Relaxed point defects in Bi2Ge2O7 (Fd-3m)

Each is one defect in a periodic cell, named by the atoms that it adds and removes. Nearby atoms may have rearranged, and its site needn't be the most stable one. Unless it was free, the lattice is the bulk crystal's, which may come from another functional.

O in place of one Ge atom (Bi16Ge15O57, charge +2), loosely relaxed in r2SCAN:
88
Lattice="0 10.1595 0 -10.1595 0 0 0 0 10.1595" pbc="T T T"
Bi -0.203 4.825 0.169
Bi -5.129 10.132 0.215
O -6.323 3.803 0.705
O -1.629 9.049 0.812
O -3.347 1.455 1.056
O -8.92 9.226 1.054
O -7.065 1.234 1.191
O -8.977 3.344 1.23
O -4.025 8.321 1.161
O -3.874 4.507 1.315
O -9.079 6.227 1.257
O -5.879 6.354 1.265
O -1.875 6.438 1.263
O -0.458 1.169 1.621
O -6.409 8.982 1.845
O -1.236 3.947 1.936
Bi -4.866 2.816 2.284
Bi -0.255 7.741 2.259
Ge -5.133 7.649 2.541
Ge -7.558 0.106 2.639
Ge -2.59 5.161 2.567
Ge -0.012 2.631 2.653
Bi -7.687 5.258 2.703
Bi -2.701 0.14 2.906
O -8.813 1.392 3.326
O -3.836 6.433 3.261
O -6.208 3.779 3.689
O -8.415 8.974 3.747
O -1.337 1.902 3.818
O -3.314 3.848 3.785
O -9.405 3.873 3.838
O -1.286 5.891 3.794
O -6.421 6.967 3.772
O -1.337 8.832 3.838
O -4.451 8.986 3.757
O -6.377 0.799 3.871
O -3.883 1.334 4.423
O -8.912 6.398 4.352
Bi -7.55 2.478 4.955
Ge -5.163 0.011 5.079
Ge -2.534 2.606 5.094
Ge -0.01 5.102 5.07
Bi -2.486 7.387 5.129
Ge -7.664 7.686 5.065
Bi -5.122 5.042 5.246
Bi -10.146 10.054 5.196
O -1.287 3.855 5.755
O -6.432 8.94 5.797
O -1.878 1.244 6.211
O -0.763 6.32 6.295
O -6.904 6.375 6.285
O -8.983 8.386 6.334
O -3.905 9.401 6.281
O -8.862 1.308 6.429
O -5.84 1.281 6.39
O -3.79 3.315 6.401
O -8.915 4.419 6.352
O -3.687 6.126 6.631
O -1.343 8.801 6.727
O -6.323 3.859 6.874
Ge -2.66 0.028 7.416
Ge -7.629 5.145 7.549
Ge -0.096 7.517 7.51
Bi -10.041 2.739 7.581
Bi -5.008 7.741 7.581
Ge -5.038 2.524 7.66
Bi -7.52 0.265 7.798
Bi -2.672 4.797 7.943
O -8.85 6.484 8.242
O -3.787 1.252 8.283
O -1.115 0.389 8.398
O -3.355 8.901 8.8
O -6.331 1.872 8.889
O -4.441 3.882 8.86
O -8.334 3.983 8.882
O -6.341 5.844 8.854
O -1.2 7.096 8.944
O -6.292 8.923 9.01
O -9.147 8.979 8.98
O -8.856 1.573 9.191
O -1.421 3.057 9.367
O -3.781 6.324 9.418
Bi -7.57 7.328 10.043
Ge -2.625 7.704 10.094
O -9.571 9.671 10.088
Bi -1.628 1.167 10.153
Ge -7.662 2.647 10.155
Ge -5.106 5.122 10.154

O in place of one Ge atom (Bi16Ge15O57, charge +4), loosely relaxed in r2SCAN:
88
Lattice="0 10.1595 0 -10.1595 0 0 0 0 10.1595" pbc="T T T"
Ge -7.477 2.629 0.024
Ge -5.145 5.171 0.037
Bi -10.15 4.663 0.109
Bi -5.209 10.052 0.137
O -9.431 0.164 0.222
O -6.344 3.882 0.774
O -1.387 8.741 0.805
O -8.719 9.58 1.069
O -3.629 1.368 1.171
O -8.955 3.154 1.198
O -2.025 6.233 1.167
O -3.91 8.376 1.226
O -6.83 1.366 1.34
O -3.927 4.402 1.31
O -5.859 6.425 1.287
O -9.203 6.457 1.418
O -0.814 1.301 1.471
O -1.23 3.89 1.897
O -6.316 9.018 1.877
Bi -0.631 7.396 2.205
Bi -5.062 2.756 2.344
Ge -2.646 5.034 2.508
Ge -5.07 7.661 2.545
Ge -0.029 2.617 2.642
Ge -7.437 0.121 2.674
Bi -7.595 5.367 2.702
Bi -2.67 0.088 2.806
O -8.897 1.265 3.223
O -3.83 6.363 3.279
O -1.252 5.88 3.702
O -1.056 8.737 3.654
O -1.285 1.858 3.848
O -9.37 3.867 3.79
O -6.299 3.92 3.754
O -3.291 3.851 3.837
O -6.363 6.963 3.804
O -8.265 8.992 3.779
O -4.393 8.961 3.815
O -6.326 0.845 3.94
O -8.831 6.379 4.344
O -3.784 1.289 4.399
Bi -9.931 10.118 4.836
Ge -10.085 5.118 5.031
Ge -5.076 0.058 5.123
Ge -2.561 2.576 5.089
Bi -4.906 5.06 5.103
Ge -7.605 7.653 5.07
Bi -7.432 2.604 5.201
Bi -2.387 7.583 5.24
O -1.237 3.855 5.699
O -6.356 8.94 5.848
O -0.681 6.39 6.235
O -8.896 8.412 6.229
O -8.955 1.316 6.332
O -1.841 1.354 6.328
O -8.882 4.356 6.327
O -3.831 9.447 6.339
O -5.75 1.317 6.417
O -3.812 3.327 6.367
O -6.901 6.421 6.393
O -3.643 6.313 6.519
O -1.32 8.828 6.816
O -6.361 3.827 6.893
Bi -0.193 2.649 7.296
Bi -5.161 7.655 7.53
Ge -2.549 10.132 7.495
Ge -7.634 5.052 7.594
Ge -0.085 7.556 7.594
Bi -7.794 10.005 7.587
Ge -5.073 2.572 7.702
Bi -2.696 5.026 7.993
O -8.965 6.223 8.285
O -3.678 1.358 8.383
O -1.128 0.52 8.595
O -9.273 8.671 8.677
O -1.377 6.92 8.829
O -8.328 3.734 8.915
O -4.48 3.958 8.858
O -6.451 5.842 8.914
O -3.314 8.991 8.885
O -6.302 1.841 8.957
O -6.454 8.821 8.978
O -1.526 3.412 9.29
O -3.876 6.378 9.412
O -8.708 1.029 9.597
Bi -7.868 7.424 9.903
Bi -2.102 1.617 9.998
Ge -2.641 7.695 10.046

O in place of one Ge atom (Bi16Ge15O57, charge -2), loosely relaxed in r2SCAN:
88
Lattice="0 10.1595 0 -10.1595 0 0 0 0 10.1595" pbc="T T T"
Bi -5.334 0.105 0.08
Ge -7.518 2.653 0.087
Ge -5.116 5.097 0.065
O -9.561 0.84 0.511
O -1.014 8.288 0.547
O -6.323 3.867 0.824
O -0.454 1.699 1.06
Bi -2.047 10.066 1.096
O -6.959 1.191 1.297
O -3.805 4.344 1.297
O -1.835 6.129 1.272
O -9.122 6.301 1.254
O -5.731 6.347 1.343
O -3.671 8.245 1.264
O -3.961 1.235 1.44
O -8.744 3.366 1.418
O -8.765 9.059 1.579
O -1.239 3.781 1.898
O -6.197 8.927 1.879
Bi -7.528 5.187 2.505
Bi -0.147 7.612 2.522
Ge -4.977 7.651 2.513
Ge -10.074 2.679 2.641
Ge -2.498 5.015 2.608
Ge -7.586 10.033 2.637
Bi -5.036 2.37 2.875
O -1.559 9.437 3.039
O -8.965 1.19 3.222
O -3.758 6.357 3.305
O -6.333 0.695 3.851
O -1.189 1.942 3.87
O -9.336 3.818 3.904
O -3.274 3.789 3.85
O -6.443 3.944 3.95
O -1.249 5.708 3.854
O -6.279 6.894 3.858
O -4.423 8.838 3.929
O -8.245 8.945 4.015
O -8.813 6.314 4.371
O -3.872 1.309 4.46
Bi -0.163 0.131 4.665
Bi -2.617 8.03 4.892
Ge -2.568 2.539 5.118
Ge -10.101 5.093 5.079
Bi -5.046 5.272 5.052
Ge -7.595 7.567 5.104
Ge -5.119 0.004 5.154
Bi -7.669 2.706 5.333
O -1.26 3.804 5.839
O -6.341 8.865 5.906
O -9.148 1.188 6.167
O -3.699 6.722 6.152
O -1.855 1.242 6.306
O -0.656 6.289 6.343
O -3.775 9.46 6.336
O -5.841 1.251 6.398
O -3.815 3.243 6.403
O -8.82 4.374 6.366
O -6.827 6.318 6.395
O -8.848 8.2 6.363
O -1.312 8.804 6.924
O -6.375 3.758 6.973
Bi -2.396 5.171 7.334
Bi -7.826 9.906 7.392
Ge -5.103 2.486 7.629
Ge -0.026 7.567 7.604
Bi -0.299 2.222 7.672
Ge -7.601 5.071 7.696
Ge -2.559 10.062 7.666
Bi -5.049 7.556 7.804
O -3.892 1.233 8.368
O -8.924 6.246 8.377
O -9.349 8.775 8.743
O -1.399 0.73 8.797
O -1.511 3.787 8.777
O -1.312 6.678 8.781
O -6.474 8.907 8.839
O -6.298 5.791 8.899
O -3.221 8.795 8.932
O -6.354 1.836 9.004
O -8.267 3.849 8.987
O -4.457 3.76 8.964
O -3.837 6.259 9.43
O -8.947 1.507 9.594
Bi -2.905 2.738 10.109
Bi -10.138 4.879 10.126
Ge -2.513 7.34 10.142
Bi -7.965 7.755 10.117

O in place of one Ge atom (Bi16Ge15O57, charge -4), loosely relaxed in r2SCAN:
88
Lattice="0 10.1595 0 -10.1595 0 0 0 0 10.1595" pbc="T T T"
Ge -7.651 2.601 0.001
Bi -4.9 10.067 0.088
Bi -0.325 4.887 0.2
O -1.314 8.685 0.359
O -6.389 3.86 0.695
O -3.94 8.224 1.026
O -1.917 6.239 1.125
O -9.034 6.255 1.148
O -3.32 1.211 1.176
O -6.935 1.318 1.208
O -8.915 3.351 1.271
O -3.904 4.457 1.288
O -5.858 6.353 1.275
O -8.753 9.334 1.354
O -0.57 1.258 1.758
O -1.521 8.831 1.768
O -6.219 9.009 1.799
O -1.19 3.963 1.984
Bi -4.86 2.666 2.23
Ge -7.588 0.042 2.487
Bi -7.552 5.201 2.468
Ge -2.576 5.158 2.515
Ge -5.067 7.684 2.494
Ge -10.075 2.655 2.68
Bi -9.884 7.881 2.651
Bi -2.406 0.32 3.005
O -3.803 6.434 3.206
O -8.748 1.405 3.32
O -6.163 3.809 3.603
O -4.35 8.984 3.721
O -6.391 0.719 3.794
O -9.341 3.909 3.847
O -3.304 3.916 3.771
O -1.296 5.839 3.831
O -6.34 6.951 3.766
O -8.269 8.963 3.846
O -1.212 2.085 3.943
O -1.053 8.89 4.122
O -4.058 1.555 4.258
O -8.813 6.376 4.367
Bi -7.467 2.424 4.911
Ge -5.131 0.02 4.991
Ge -2.594 2.686 5.05
Ge -10.113 5.125 5.06
Bi -5.112 5.106 5.114
Bi -2.39 7.419 5.09
Ge -7.626 7.693 5.075
Bi -0.135 0.06 5.581
O -2.238 1.006 5.806
O -1.29 3.854 5.819
O -6.34 8.881 5.759
O -5.826 1.289 6.295
O -8.845 4.482 6.326
O -6.857 6.409 6.317
O -0.689 6.375 6.251
O -8.945 8.355 6.301
O -3.96 9.381 6.271
O -3.813 3.311 6.367
O -8.784 1.646 6.502
O -3.694 6.149 6.545
O -6.301 3.882 6.826
O -1.416 8.745 6.806
Ge -2.68 0.04 7.355
Bi -5.155 7.75 7.474
Ge -5.134 2.493 7.603
Ge -7.571 5.141 7.593
Ge -0.014 7.54 7.589
Bi -10.01 2.959 7.674
O -0.947 0.786 7.777
Bi -2.732 4.749 7.914
Bi -7.877 0.198 7.959
O -3.808 1.265 8.208
O -8.873 6.347 8.258
O -1.362 6.81 8.748
O -6.399 1.843 8.848
O -4.521 3.827 8.844
O -9.444 8.779 8.779
O -3.289 8.944 8.779
O -8.235 3.89 8.851
O -6.362 5.876 8.852
O -6.323 8.976 8.906
O -3.851 6.253 9.34
O -8.977 1.517 9.391
O -1.542 3.136 9.447
Bi -1.408 1.06 10.007
Ge -2.629 7.493 10.002
Bi -7.913 7.677 9.992
Ge -5.169 5.131 10.132

O in place of one Ge atom (Bi16Ge15O57, charge +1, atomic moments summing to 0.9 μB), loosely relaxed in r2SCAN:
88
Lattice="0 10.1595 0 -10.1595 0 0 0 0 10.1595" pbc="T T T"
Bi -1.596 1.148 0.019
Bi -0.219 4.828 0.191
Bi -5.113 10.145 0.158
O -6.318 3.809 0.699
O -1.616 9.035 0.797
O -3.356 1.453 1.012
O -8.896 9.208 1.077
O -7.043 1.247 1.194
O -8.966 3.352 1.234
O -4.009 8.333 1.182
O -3.87 4.5 1.312
O -9.083 6.241 1.263
O -5.869 6.353 1.26
O -1.877 6.419 1.262
O -0.419 1.159 1.632
O -6.403 8.979 1.836
O -1.229 3.946 1.956
Bi -4.864 2.804 2.268
Bi -0.256 7.749 2.292
Ge -5.143 7.649 2.535
Ge -7.555 0.1 2.623
Ge -2.593 5.164 2.569
Ge -0.002 2.627 2.662
Bi -7.695 5.253 2.703
Bi -2.756 0.074 2.882
O -8.8 1.395 3.328
O -3.844 6.427 3.262
O -6.193 3.781 3.671
O -8.413 8.972 3.738
O -1.317 1.892 3.825
O -3.314 3.842 3.78
O -9.4 3.879 3.838
O -1.299 5.889 3.809
O -6.429 6.966 3.765
O -4.463 8.972 3.769
O -6.374 0.793 3.861
O -1.382 8.85 3.885
O -3.877 1.327 4.409
O -8.917 6.401 4.353
Bi -7.533 2.477 4.956
Ge -5.166 0.019 5.082
Ge -2.525 2.599 5.081
Ge -0.013 5.1 5.075
Ge -7.675 7.701 5.059
Bi -5.107 5.033 5.227
Bi -2.479 7.384 5.157
Bi -0.03 10.105 5.194
O -1.291 3.858 5.747
O -6.423 8.934 5.786
O -1.888 1.227 6.201
O -8.901 4.434 6.344
O -0.757 6.324 6.303
O -6.899 6.388 6.283
O -8.986 8.397 6.337
O -3.91 9.404 6.283
O -5.84 1.305 6.361
O -8.899 1.371 6.396
O -3.786 3.308 6.392
O -3.697 6.103 6.646
O -1.351 8.8 6.743
O -6.318 3.869 6.866
Ge -2.663 0.023 7.425
Ge -7.621 5.158 7.544
Ge -0.09 7.528 7.523
Ge -5.047 2.526 7.647
Bi -10.013 2.779 7.625
Bi -5.044 7.739 7.557
Bi -7.567 0.261 7.789
Bi -2.668 4.786 7.95
O -8.846 6.488 8.242
O -3.81 1.243 8.267
O -1.118 0.408 8.396
O -6.33 5.851 8.845
O -3.361 8.906 8.809
O -6.321 1.877 8.886
O -4.438 3.881 8.854
O -8.314 3.993 8.876
O -1.223 7.066 8.927
O -9.165 8.936 9
O -6.293 8.898 9.003
O -8.848 1.579 9.199
O -1.437 3.052 9.424
O -3.779 6.322 9.424
Bi -7.569 7.338 10.047
Ge -7.653 2.644 10.15
Ge -5.1 5.123 10.149
Ge -2.619 7.7 10.095
O -9.559 9.666 10.112

O in place of one Ge atom (Bi16Ge15O57, charge +3, atomic moments summing to 0.9 μB), loosely relaxed in r2SCAN:
88
Lattice="0 10.1595 0 -10.1595 0 0 0 0 10.1595" pbc="T T T"
Ge -7.494 2.609 0.015
Ge -5.147 5.16 0.028
Bi -10.152 4.672 0.117
Bi -5.215 10.032 0.114
O -9.409 0.245 0.296
O -6.35 3.87 0.764
O -1.387 8.738 0.816
O -8.678 9.595 1.098
O -3.652 1.372 1.155
O -8.97 3.168 1.205
O -2.026 6.243 1.177
O -3.91 8.366 1.214
O -3.923 4.395 1.305
O -5.842 6.406 1.286
O -6.823 1.38 1.352
O -9.231 6.47 1.442
O -0.885 1.332 1.495
O -1.228 3.917 1.91
O -6.312 9.006 1.876
Bi -0.639 7.416 2.223
Bi -5.085 2.753 2.33
Ge -2.654 5.033 2.513
Ge -5.069 7.655 2.537
Ge -7.464 0.112 2.646
Ge -0.038 2.619 2.643
Bi -7.61 5.353 2.695
Bi -2.651 0.119 2.799
O -8.908 1.272 3.231
O -3.831 6.361 3.276
O -1.262 5.898 3.71
O -1.061 8.758 3.666
O -3.29 3.848 3.84
O -9.384 3.877 3.784
O -6.315 3.91 3.754
O -6.367 6.952 3.791
O -8.271 8.986 3.776
O -4.382 8.953 3.807
O -6.332 0.82 3.924
O -1.282 1.866 3.872
O -8.83 6.375 4.341
O -3.783 1.289 4.394
Bi -9.917 10.134 4.845
Ge -10.087 5.122 5.03
Ge -5.073 0.042 5.112
Ge -2.564 2.576 5.099
Bi -4.903 5.061 5.095
Ge -7.605 7.655 5.06
Bi -7.416 2.558 5.202
Bi -2.401 7.586 5.25
O -1.238 3.862 5.7
O -6.338 8.915 5.827
O -0.683 6.392 6.238
O -8.895 8.394 6.225
O -8.972 1.337 6.345
O -1.836 1.357 6.338
O -8.885 4.35 6.318
O -3.817 9.445 6.332
O -5.732 1.327 6.389
O -3.807 3.331 6.37
O -6.896 6.403 6.375
O -3.648 6.304 6.513
O -1.308 8.834 6.818
O -6.355 3.816 6.889
Bi -0.183 2.678 7.3
Bi -5.187 7.648 7.508
Ge -2.542 10.133 7.496
Ge -7.634 5.038 7.589
Ge -0.06 7.552 7.593
Bi -7.816 9.997 7.617
Ge -5.066 2.568 7.696
Bi -2.684 5.027 7.984
O -8.951 6.216 8.27
O -3.671 1.356 8.381
O -1.128 0.527 8.608
O -9.278 8.672 8.699
O -1.365 6.917 8.83
O -6.294 1.847 8.945
O -8.33 3.733 8.91
O -4.461 3.949 8.855
O -6.432 5.829 8.891
O -3.303 8.991 8.885
O -6.467 8.791 8.965
O -1.543 3.419 9.314
O -3.868 6.37 9.409
O -8.662 1.061 9.596
Bi -7.865 7.404 9.912
Bi -2.114 1.614 9.999
Ge -2.634 7.693 10.042

O in place of one Ge atom (Bi16Ge15O57, charge -1, atomic moments summing to 0.9 μB), loosely relaxed in r2SCAN:
88
Lattice="0 10.1595 0 -10.1595 0 0 0 0 10.1595" pbc="T T T"
Bi -5.305 0.121 0.067
Ge -7.535 2.644 0.08
Ge -5.138 5.101 0.054
O -9.561 0.818 0.52
O -1.001 8.269 0.53
O -6.347 3.87 0.816
Bi -1.995 10.038 1.049
O -0.49 1.657 1.076
O -6.953 1.198 1.295
O -3.827 4.353 1.3
O -1.834 6.119 1.256
O -9.068 6.299 1.299
O -5.753 6.347 1.339
O -3.664 8.24 1.265
O -8.778 3.346 1.402
O -3.728 1.15 1.511
O -8.759 9.059 1.566
O -1.26 3.767 1.895
O -6.19 8.938 1.863
Bi -7.512 5.134 2.509
Ge -4.991 7.653 2.512
Ge -2.502 5.019 2.601
Bi -0.078 7.617 2.567
Ge -7.583 10.042 2.623
Ge -10.092 2.683 2.651
Bi -4.975 2.323 2.854
O -1.502 9.479 2.989
O -8.973 1.194 3.224
O -3.76 6.362 3.301
O -6.331 0.708 3.845
O -3.297 3.784 3.846
O -1.255 5.713 3.849
O -1.195 1.959 3.904
O -9.339 3.829 3.897
O -6.316 3.804 3.874
O -6.29 6.889 3.853
O -4.433 8.844 3.928
O -8.253 8.948 4.003
O -8.835 6.331 4.367
O -3.884 1.32 4.488
Bi -0.169 0.146 4.67
Bi -2.632 8.042 4.88
Bi -5.044 5.251 5.033
Ge -2.575 2.549 5.141
Ge -10.107 5.097 5.084
Ge -7.602 7.569 5.105
Ge -5.13 0.003 5.161
Bi -7.655 2.692 5.315
O -1.267 3.809 5.85
O -6.353 8.869 5.908
O -3.695 6.707 6.128
O -9.132 1.189 6.169
O -1.867 1.249 6.344
O -0.667 6.307 6.342
O -3.788 9.46 6.341
O -5.862 1.258 6.392
O -3.829 3.262 6.401
O -8.833 4.372 6.358
O -6.841 6.324 6.393
O -8.863 8.211 6.358
O -1.323 8.821 6.938
O -6.391 3.762 6.963
Bi -2.393 5.188 7.347
Bi -7.835 9.905 7.411
Ge -5.12 2.496 7.627
Ge -0.03 7.583 7.609
Bi -0.294 2.231 7.674
Ge -7.621 5.07 7.686
Ge -2.576 10.07 7.675
Bi -5.072 7.55 7.773
O -3.912 1.236 8.361
O -8.942 6.246 8.381
O -1.479 3.795 8.785
O -1.325 6.691 8.781
O -9.348 8.786 8.755
O -1.438 0.731 8.863
O -6.325 5.798 8.896
O -6.424 8.94 8.876
O -6.366 1.835 8.998
O -8.29 3.839 8.975
O -4.479 3.771 8.955
O -3.238 8.814 8.955
O -3.862 6.264 9.422
O -8.968 1.49 9.598
Bi -2.897 2.786 10.101
Bi -10.133 4.92 10.124
Ge -2.536 7.326 10.146
Bi -7.943 7.75 10.125

O in place of one Ge atom (Bi16Ge15O57, charge -3, atomic moments summing to 0.9 μB), loosely relaxed in r2SCAN:
88
Lattice="0 10.1595 0 -10.1595 0 0 0 0 10.1595" pbc="T T T"
Bi -4.904 10.069 0.081
Bi -0.328 4.918 0.198
O -1.377 8.806 0.363
O -6.381 3.85 0.698
O -3.938 8.233 1.035
O -3.221 1.199 1.114
O -1.917 6.264 1.119
O -6.943 1.317 1.21
O -9.067 6.279 1.198
O -8.92 3.351 1.266
O -3.9 4.461 1.284
O -5.86 6.349 1.272
O -8.751 9.312 1.374
O -0.543 1.224 1.755
O -1.486 8.818 1.755
O -6.22 9.008 1.802
O -1.192 3.964 1.973
Bi -4.84 2.673 2.197
Ge -7.582 0.043 2.491
Bi -7.541 5.187 2.462
Ge -2.572 5.167 2.513
Ge -5.072 7.681 2.494
Ge -10.074 2.655 2.677
Bi -9.847 7.873 2.694
Bi -2.436 0.309 2.992
O -3.805 6.431 3.211
O -8.757 1.4 3.324
O -6.14 3.769 3.568
O -4.347 8.982 3.723
O -6.388 0.723 3.796
O -9.348 3.906 3.848
O -3.302 3.912 3.767
O -1.292 5.852 3.822
O -6.342 6.944 3.765
O -1.236 2.052 3.912
O -8.267 8.962 3.864
O -1.079 8.92 4.1
O -4.024 1.525 4.253
O -8.816 6.378 4.362
Bi -7.463 2.413 4.909
Ge -5.138 0.014 4.995
Ge -2.587 2.681 5.048
Ge -10.125 5.126 5.056
Bi -5.1 5.085 5.097
Bi -2.401 7.413 5.106
Ge -7.614 7.683 5.086
Bi -0.128 0.036 5.575
O -2.201 1.024 5.845
O -1.282 3.849 5.799
O -6.34 8.879 5.767
O -5.826 1.294 6.287
O -8.85 4.485 6.325
O -6.856 6.406 6.32
O -0.701 6.372 6.258
O -8.948 8.347 6.301
O -3.955 9.375 6.261
O -3.808 3.311 6.362
O -8.802 1.641 6.5
O -3.705 6.138 6.536
O -6.307 3.878 6.823
O -1.413 8.748 6.801
Ge -2.702 0.032 7.363
Bi -5.167 7.738 7.478
Ge -5.141 2.495 7.602
Ge -7.569 5.145 7.593
Ge -0.013 7.54 7.592
Bi -9.986 2.994 7.653
O -1.007 0.771 7.854
Bi -2.74 4.745 7.912
Bi -7.88 0.189 7.959
O -3.83 1.256 8.212
O -8.878 6.344 8.266
O -6.408 1.838 8.846
O -4.518 3.827 8.841
O -8.239 3.888 8.846
O -1.355 6.836 8.777
O -9.438 8.778 8.786
O -3.306 8.938 8.778
O -6.363 5.875 8.852
O -6.328 8.973 8.923
O -3.856 6.258 9.332
O -8.986 1.516 9.386
O -1.541 3.153 9.46
Bi -1.352 1.115 10
Ge -2.647 7.507 9.997
Bi -7.918 7.68 10.008
Ge -5.168 5.131 10.126
Ge -7.654 2.595 10.158

Bi in place of one O atom (Bi17Ge16O55, charge +1), loosely relaxed in r2SCAN:
88
Lattice="0 10.1595 0 -10.1595 0 0 0 0 10.1595" pbc="T T T"
Ge -7.617 2.543 0.021
Bi -2.501 2.552 0.044
Bi -7.617 7.664 0.043
O -1.26 8.905 0.652
O -6.305 3.857 0.774
O -6.938 1.211 1.203
O -0.78 1.287 1.18
O -8.95 3.223 1.203
O -8.874 9.381 1.179
O -4.013 1.39 1.251
O -3.794 4.428 1.312
O -8.763 6.141 1.251
O -5.73 6.366 1.311
O -1.797 6.386 1.27
O -3.774 8.362 1.269
O -1.305 3.829 1.775
O -6.332 8.856 1.775
Bi -0.086 7.43 2.413
Bi -2.711 10.065 2.393
Ge -0.112 2.552 2.456
Ge -2.502 5.149 2.537
Ge -5.011 7.659 2.538
Ge -7.609 10.048 2.456
Bi -4.888 2.855 2.596
Bi -7.293 5.264 2.585
O -9.066 1.094 3.056
O -3.773 6.388 3.274
O -1.5 8.653 3.487
O -6.365 0.645 3.757
O -1.299 1.815 3.761
O -9.515 3.794 3.758
O -3.195 3.863 3.806
O -1.223 5.807 3.795
O -6.298 6.965 3.804
O -8.346 8.861 3.76
O -4.351 8.937 3.796
Bi -7.532 2.629 3.949
O -3.854 1.344 4.335
O -8.82 6.307 4.334
Bi -0.06 10.104 4.652
Ge -2.535 2.554 5.032
Ge -7.605 7.624 5.03
Bi -2.602 7.571 5.035
Ge -5.1 0.067 5.08
Ge -10.093 5.059 5.081
Bi -5.185 4.975 5.171
O -1.214 3.769 5.788
O -6.392 8.947 5.786
O -9.09 1.065 5.931
O -1.905 1.243 6.307
O -3.74 3.314 6.337
O -0.71 6.313 6.335
O -6.846 6.42 6.336
O -8.916 8.255 6.307
O -3.846 9.45 6.334
O -5.649 1.347 6.437
O -8.811 4.512 6.436
O -3.843 6.313 6.41
Bi -7.588 2.572 6.744
O -1.304 8.856 6.846
O -6.067 4.092 7.116
Bi -7.911 9.856 7.448
Bi -0.303 2.243 7.454
Ge -0.083 7.612 7.59
Ge -2.549 10.077 7.591
Ge -4.811 2.573 7.692
Bi -2.431 5.17 7.651
Ge -7.587 5.349 7.692
Bi -4.985 7.719 7.661
O -3.702 1.275 8.39
O -8.885 6.459 8.39
O -1.252 0.679 8.811
O -1.211 3.659 8.803
O -9.48 8.908 8.812
O -6.498 8.945 8.803
O -1.289 6.903 8.853
O -3.258 8.869 8.853
O -6.217 1.955 8.96
O -4.214 3.84 8.961
O -8.206 3.943 8.96
O -6.319 5.946 8.961
O -8.878 1.283 9.395
O -3.786 6.374 9.456
Ge -10.133 0.027 10.135
Bi -5.285 0.208 10.079
Bi -9.953 4.876 10.078
Ge -5.045 5.114 10.147
Ge -2.519 7.639 10.132

Bi in place of one O atom (Bi17Ge16O55, charge +3), relaxed in r2SCAN:
88
Lattice="0 10.1595 0 -10.1595 0 0 0 0 10.1595" pbc="T T T"
Ge -7.643 2.549 0.065
Ge -2.518 7.547 0.055
Bi -2.436 2.674 0.259
O -6.292 3.781 0.707
O -1.203 8.858 0.67
O -8.743 6.631 0.927
O -5.702 6.369 1.243
O -8.83 9.504 1.238
O -0.76 1.176 1.26
O -3.796 4.334 1.273
O -3.774 8.309 1.291
O -6.893 1.31 1.37
O -3.878 1.463 1.44
O -8.928 3.117 1.423
O -1.814 6.334 1.365
O -6.325 8.856 1.845
O -1.345 3.68 1.979
Bi -10.082 7.978 2.213
Bi -9.647 5.097 2.511
Ge -0.009 2.22 2.592
Bi -5.32 2.365 2.637
Bi -6.812 5.095 2.58
Ge -2.62 5.073 2.56
Ge -4.997 7.7 2.603
Ge -7.555 10.118 2.57
Bi -2.656 0.046 2.754
O -8.895 1.102 3.323
O -3.842 6.302 3.312
O -6.315 0.64 3.829
O -1.323 1.683 3.846
O -6.321 6.942 3.8
O -8.327 8.826 3.822
O -4.307 8.9 3.85
O -1.138 8.956 3.779
O -3.26 3.784 3.884
O -9.573 3.559 4.041
O -1.32 5.659 3.968
O -3.824 1.234 4.418
O -8.899 6.163 4.494
Bi -4.904 4.853 4.994
Ge -2.528 2.484 5.126
Bi -7.61 2.889 5.138
Ge -7.643 7.515 5.088
Bi -2.321 7.498 5.068
Bi -9.909 10.036 5.092
Ge -5.088 10.128 5.144
Ge -0.047 5.032 5.364
O -6.328 8.814 5.783
O -1.283 3.732 5.95
O -8.689 1.525 6.149
O -3.799 6.238 6.124
O -8.902 8.28 6.3
O -5.811 1.249 6.376
O -1.847 1.245 6.403
O -3.828 3.21 6.364
O -8.833 4.3 6.43
O -6.864 6.309 6.353
O -3.817 9.386 6.382
O -0.756 6.338 6.451
O -6.354 3.745 6.949
O -1.272 8.85 6.9
Bi -5.138 7.656 7.334
Bi -0.193 2.366 7.583
Ge -5.059 2.476 7.647
Ge -10.13 7.698 7.631
Ge -2.526 10.091 7.619
Bi -7.553 0.242 7.704
Ge -7.512 5.058 7.657
Bi -2.679 5.064 7.74
O -8.85 6.345 8.227
O -3.809 1.204 8.352
O -6.095 9.133 8.642
O -1.243 0.687 8.856
O -6.358 1.813 8.924
O -4.33 3.773 8.872
O -1.238 3.81 8.854
O -6.295 5.791 8.912
O -1.214 6.893 8.914
O -9.378 8.91 8.866
O -8.29 3.861 8.973
O -3.189 8.867 8.951
O -8.863 1.286 9.474
O -3.732 6.277 9.466
Bi -9.957 5.271 9.743
Bi -4.767 10.141 10.024
Ge -10.143 0.003 10.072
Ge -5.012 5.027 10.1
Bi -7.266 7.712 10.142
